Relaxed point defects in BP (R3m)

Each is one defect in a periodic cell, named by the atoms that it adds and removes. Nearby atoms may have rearranged, and its site needn't be the most stable one. Unless it was free, the lattice is the bulk crystal's, which may come from another functional.

B in place of one P atom (B46P44, charge -1, atomic moments summing to 0.7 μB), loosely relaxed in r2SCAN:
90
Lattice="-4.8007 -8.3151 0 4.8007 -8.3151 0 1.6002 -4.6195 13.1489" pbc="T T T"
B -0.006 -11.081 -0.001
B 0.003 -5.544 0
P 0.011 -16.624 1.927
P 1.6 -13.882 1.94
P -1.613 -8.309 1.932
P -1.6 -13.862 1.962
P -3.201 -11.083 1.962
P -0.003 -11.09 1.959
P 3.201 -11.089 1.959
P 1.599 -8.318 1.957
P -0.003 -5.547 1.964
B -0.001 -14.792 2.619
B -1.605 -12.017 2.619
B 1.599 -12.023 2.609
B -3.203 -9.236 2.616
B -0.01 -9.239 2.61
B 3.208 -9.238 2.607
B -1.602 -6.476 2.624
B 1.599 -6.473 2.62
B 0.001 -3.701 2.62
P -0.001 -14.788 4.608
P -1.603 -12.016 4.61
P 1.599 -12.019 4.604
P -3.201 -9.243 4.605
P -0.003 -9.243 4.603
P 3.201 -9.243 4.6
P -1.602 -6.474 4.613
P 1.599 -6.472 4.611
P 0 -3.701 4.611
B -0.001 -16.633 5.27
B -1.601 -13.861 5.274
B 1.597 -13.861 5.275
B -3.202 -11.086 5.274
B -0.002 -11.089 5.27
B 3.198 -11.088 5.268
B -1.603 -8.319 5.275
B 1.598 -8.319 5.268
B -0.002 -5.546 5.275
P -0.002 -16.633 7.233
P -1.602 -13.858 7.238
P 1.595 -13.859 7.24
P -3.2 -11.092 7.238
P -0.003 -11.092 7.236
P 3.198 -11.09 7.232
P -1.602 -8.322 7.241
P 1.598 -8.318 7.232
P 0.001 -5.544 7.24
B 1.599 -15.706 7.892
B -0.004 -12.932 7.906
B 3.199 -12.935 7.891
B -1.601 -10.167 7.906
B 1.598 -10.163 7.889
B 4.799 -10.163 7.888
B -0.001 -7.391 7.892
B 3.199 -7.39 7.888
B 1.601 -4.618 7.905
P 1.597 -15.707 9.856
P -0.024 -12.917 9.876
P 3.199 -12.931 9.855
P -1.6 -10.193 9.878
P 1.598 -10.166 9.853
P 4.8 -10.166 9.852
P 0.001 -7.393 9.856
P 3.199 -7.388 9.851
P 1.621 -4.604 9.874
B 1.6 -17.558 10.506
B -0.005 -14.775 10.508
B 3.199 -14.78 10.505
B 1.596 -12.011 10.51
B 4.801 -12.011 10.509
B -0.004 -9.242 10.508
B 3.199 -9.236 10.504
B 1.6 -6.46 10.508
B -1.607 -12.016 10.65
P 1.609 -17.593 12.485
P 3.199 -14.781 12.492
P -0.024 -14.747 12.488
B -1.616 -12.076 12.452
P 1.575 -12.016 12.496
P 4.825 -12.019 12.494
P -0.01 -9.27 12.489
P 3.2 -9.236 12.49
P 1.613 -6.434 12.489
B -1.603 -15.697 13.147
B 3.199 -12.925 13.144
B -3.094 -12.847 13.107
B -0.103 -12.838 13.117
B -1.592 -10.251 13.132
B 4.797 -10.166 13.147
B 0.005 -7.387 13.147

B in place of one P atom (B96P94, charge -2), relaxed in r2SCAN:
190
Lattice="-12.8019 -5.5434 0 -11.2017 8.3151 0 -6.401 1.8478 -13.1489" pbc="T T T"
P -20.804 -0.925 -11.188
P -17.604 -0.926 -11.188
P -14.401 -0.925 -11.188
P -25.606 1.845 -11.188
P -12.803 1.846 -11.187
P -9.6 1.839 -11.191
P -6.405 1.838 -11.192
P -22.4 1.853 -11.192
P -19.203 1.856 -11.193
P -16.008 1.852 -11.191
P -27.205 4.616 -11.189
P -23.996 4.618 -11.192
P -20.789 4.627 -11.233
P -17.619 4.627 -11.233
P -14.413 4.619 -11.191
P -11.204 4.618 -11.188
P -22.395 7.385 -11.193
P -19.203 7.372 -11.234
P -16.012 7.384 -11.193
B -19.204 -1.855 -10.533
B -16.002 -1.85 -10.531
B -24.001 0.925 -10.533
B -20.8 0.925 -10.532
B -17.607 0.924 -10.532
B -14.406 0.924 -10.531
B -11.202 0.918 -10.531
B -8.002 0.902 -10.54
B -25.599 3.695 -10.533
B -22.387 3.703 -10.539
B -19.203 3.705 -10.537
B -16.02 3.702 -10.538
B -12.808 3.696 -10.532
B -9.602 3.69 -10.532
B -23.999 6.467 -10.532
B -20.794 6.461 -10.536
B -17.613 6.46 -10.536
B -14.407 6.467 -10.531
B -16.003 9.232 -10.532
P -8.005 0.919 -8.551
P -22.4 3.696 -8.551
P -19.204 3.698 -8.551
P -20.803 6.466 -8.551
P -17.608 6.466 -8.551
P -19.204 -1.851 -8.544
P -16.003 -1.85 -8.543
P -12.802 -1.85 -8.544
P -24.004 0.923 -8.544
P -20.803 0.924 -8.545
P -17.604 0.925 -8.544
P -14.405 0.925 -8.542
P -11.203 0.923 -8.543
P -4.803 0.922 -8.544
P -25.603 3.693 -8.544
P -16.007 3.697 -8.549
P -12.806 3.696 -8.542
P -9.604 3.693 -8.543
P -14.405 6.465 -8.543
B -16.004 -3.699 -7.88
B -20.805 -0.924 -7.881
B -17.605 -0.924 -7.88
B -14.403 -0.925 -7.88
B -11.201 -0.926 -7.881
B -22.405 1.849 -7.882
B -12.804 1.848 -7.876
B -9.603 1.846 -7.878
B -6.406 1.844 -7.881
B -19.204 1.851 -7.881
B -16.006 1.85 -7.878
B -24.003 4.617 -7.881
B -20.804 4.62 -7.881
B -17.607 4.62 -7.881
B -14.407 4.618 -7.877
B -11.205 4.618 -7.877
B -19.206 7.39 -7.881
B -16.008 7.388 -7.881
B -12.805 7.389 -7.878
P -16.002 -3.698 -5.917
P -17.6 -0.923 -5.918
P -14.401 -0.923 -5.918
P -11.202 -0.923 -5.919
P -8.004 -0.923 -5.921
P -22.402 1.846 -5.919
P -6.404 1.848 -5.919
P -19.2 1.851 -5.92
P -15.996 1.853 -5.914
P -12.802 1.852 -5.912
P -9.608 1.851 -5.914
P -24.002 4.616 -5.919
P -20.802 4.62 -5.921
P -17.601 4.621 -5.921
P -14.399 4.618 -5.913
P -11.204 4.617 -5.913
P -8.002 4.62 -5.918
P -16.003 7.39 -5.919
P -12.801 7.384 -5.914
B -17.604 -2.772 -5.263
B -14.402 -2.772 -5.263
B -11.202 -2.772 -5.263
B -19.204 0.002 -5.263
B -16.002 0.003 -5.26
B -12.803 0.001 -5.259
B -9.604 0.002 -5.259
B -6.404 -0.001 -5.263
B -24.005 2.769 -5.26
B -20.803 2.772 -5.262
B -17.601 2.774 -5.259
B -8.005 2.771 -5.26
B -19.203 5.544 -5.262
B -16.003 5.543 -5.259
B -9.603 5.543 -5.259
B -14.403 8.312 -5.26
B -14.401 2.774 -5.242
B -11.205 2.773 -5.242
B -12.803 5.541 -5.243
P -14.401 -2.771 -3.299
P -11.201 -2.772 -3.299
P -19.202 0.001 -3.299
P -15.994 0.006 -3.295
P -12.802 0.008 -3.295
P -9.609 0.005 -3.296
P -6.401 0 -3.299
P -3.198 -0.008 -3.296
P -24.003 2.763 -3.295
P -20.8 2.771 -3.299
P -17.591 2.776 -3.296
P -14.37 2.79 -3.271
P -11.233 2.789 -3.271
P -8.01 2.775 -3.296
P -4.8 2.772 -3.299
P -19.2 5.544 -3.299
P -15.993 5.54 -3.296
P -12.8 5.508 -3.272
P -9.607 5.538 -3.295
B -14.401 -4.621 -2.644
B -16.002 -1.845 -2.644
B -12.801 -1.844 -2.644
B -9.601 -1.846 -2.643
B -20.806 0.922 -2.644
B -17.601 0.925 -2.644
B -14.399 0.934 -2.636
B -11.205 0.933 -2.636
B -8.003 0.924 -2.644
B -4.799 0.923 -2.644
B -22.404 3.694 -2.644
B -19.199 3.695 -2.643
B -15.992 3.695 -2.636
B -9.612 3.693 -2.636
B -6.404 3.695 -2.644
B -17.598 6.466 -2.644
B -14.395 6.461 -2.637
B -11.207 6.46 -2.637
B -12.802 3.697 -2.503
P -15.999 -1.839 -0.656
P -12.8 -1.838 -0.656
P -9.601 -1.84 -0.656
P -6.391 -1.849 -0.656
P -20.809 0.922 -0.656
P -17.596 0.929 -0.656
P -8.006 0.928 -0.656
P -4.795 0.921 -0.656
P -1.598 0.92 -0.656
P -22.406 3.692 -0.657
P -19.193 3.696 -0.656
P -15.954 3.689 -0.65
B -12.799 3.698 -0.651
P -9.647 3.688 -0.65
P -6.407 3.696 -0.656
P -14.367 6.434 -0.651
P -11.231 6.433 -0.651
P -14.386 0.972 -0.65
P -11.216 0.972 -0.65
B -14.398 -2.771 0
B -11.2 -2.771 -0.001
B -7.997 -2.769 0
B -19.2 0.004 0
B -15.984 0.014 -0.004
B -12.8 0.012 -0.005
B -9.616 0.013 -0.004
B -6.401 0.002 0
B -3.195 -0.017 -0.004
B -20.798 2.773 -0.001
B -17.581 2.782 -0.004
B -14.276 2.846 -0.047
B -11.325 2.847 -0.047
B -8.017 2.781 -0.004
B -4.799 2.773 0
B -12.798 5.397 -0.05
B -15.99 5.541 -0.005
B -9.607 5.54 -0.005
B -11.201 8.297 -0.004
